Relaxed surfaces of HfTi5C3 (C2/m)

Miller indices refer to the conventional cell with roughly a = 9.7 Å, b = 7.1 Å, c = 8.0 Å, beta = 115.7°. A slab's termination, or an adsorbate's site, needn't be the most stable one. Unless it was free, the lattice is the bulk crystal's, which may come from another functional.

A (010) slab (18 C, 6 Hf and 30 Ti atoms), relaxed in r2SCAN:
54
Lattice="7.9716 0 0 -3.7813 8.7478 0 0 0 24.9093" pbc="T T F"
Ti 3.347 1.479 7.609
Ti 2.095 4.374 7.638
Ti 0.843 7.269 7.609
Hf 6.007 0.918 8.841
Hf -1.817 7.83 8.841
C 0 0 8.863
C 3.986 0 8.887
C 2.725 2.922 8.894
C -1.209 2.989 8.878
Ti 4.762 3.789 8.941
Ti -0.572 4.959 8.941
C 1.465 5.826 8.894
C 5.399 5.759 8.878
Ti 0.716 2.056 8.951
Ti 3.475 6.692 8.951
Ti 3.329 1.444 10.354
Ti 2.095 4.374 10.358
Ti 0.861 7.304 10.354
Ti 0 0 11.03
Ti -1.239 2.909 11.032
Ti 5.43 5.839 11.032
Ti 5.34 0.602 12.455
C 3.312 1.388 12.455
C 7.346 1.446 12.455
Ti 1.356 2.313 12.455
Hf 4.089 3.472 12.455
C -1.891 4.374 12.455
C 2.095 4.374 12.455
Hf 0.101 5.276 12.455
Ti 2.835 6.435 12.455
C -3.155 7.302 12.455
C 0.879 7.36 12.455
Ti -1.149 8.146 12.455
Ti 0 0 13.879
Ti -1.239 2.909 13.877
Ti 5.43 5.839 13.877
Ti 3.329 1.444 14.555
Ti 2.095 4.374 14.551
Ti 0.861 7.304 14.555
C 0 0 16.047
C 3.986 0 16.023
Ti 0.716 2.056 15.958
C 2.725 2.922 16.015
C -1.209 2.989 16.032
Ti 4.762 3.789 15.968
Ti -0.572 4.959 15.968
C 1.465 5.826 16.015
C 5.399 5.759 16.032
Ti 3.475 6.692 15.958
Hf 6.007 0.918 16.069
Hf -1.817 7.83 16.069
Ti 3.347 1.479 17.3
Ti 2.095 4.374 17.271
Ti 0.843 7.269 17.3

A (10-1) slab (18 C, 6 Hf and 30 Ti atoms), relaxed in r2SCAN:
54
Lattice="7.0732 0 0 0 9.5301 0 0 0 25.3044" pbc="T T F"
Hf 0 7.876 7.556
Ti 0 1.562 7.682
Ti 0 4.848 7.716
C 0 3.224 8.926
C 3.537 4.755 8.86
C 3.537 1.571 8.997
Ti 2.149 3.156 8.966
Ti 4.924 3.156 8.966
Ti 2.133 6.355 8.967
Ti 4.94 6.355 8.967
C 3.537 7.939 9.018
C 0 9.491 8.965
Ti 2.146 9.519 9.012
Ti 4.927 9.519 9.012
C 0 6.344 9.103
Hf 0 1.6 10.491
Ti 0 4.758 10.518
Ti 0 7.939 10.5
Hf 3.537 4.735 11.132
Ti 3.537 1.596 11.183
Ti 3.537 7.936 11.182
C 3.537 0.028 12.606
C 0 7.924 12.648
Ti 1.422 9.509 12.623
Ti 5.651 9.509 12.623
C 0 1.581 12.652
C 3.537 3.135 12.698
Ti 1.422 3.184 12.682
Ti 5.651 3.184 12.682
C 0 4.769 12.656
Ti 1.416 6.347 12.652
C 3.537 6.347 12.652
Ti 5.657 6.347 12.652
Ti 3.537 1.567 14.121
Ti 3.537 4.757 14.122
Hf 3.537 7.958 14.172
Hf 0 1.563 14.813
Ti 0 4.754 14.804
Ti 0 7.935 14.786
C 0 6.349 16.201
Ti 2.149 0.007 16.338
Ti 4.924 0.007 16.338
C 3.537 1.592 16.308
C 0 3.202 16.339
Ti 2.146 3.174 16.292
Ti 4.927 3.174 16.292
C 3.537 4.754 16.287
Ti 2.133 6.338 16.337
Ti 4.94 6.338 16.337
C 3.537 7.938 16.444
C 0 9.469 16.379
Ti 0 1.601 17.622
Ti 0 7.845 17.589
Hf 0 4.817 17.749
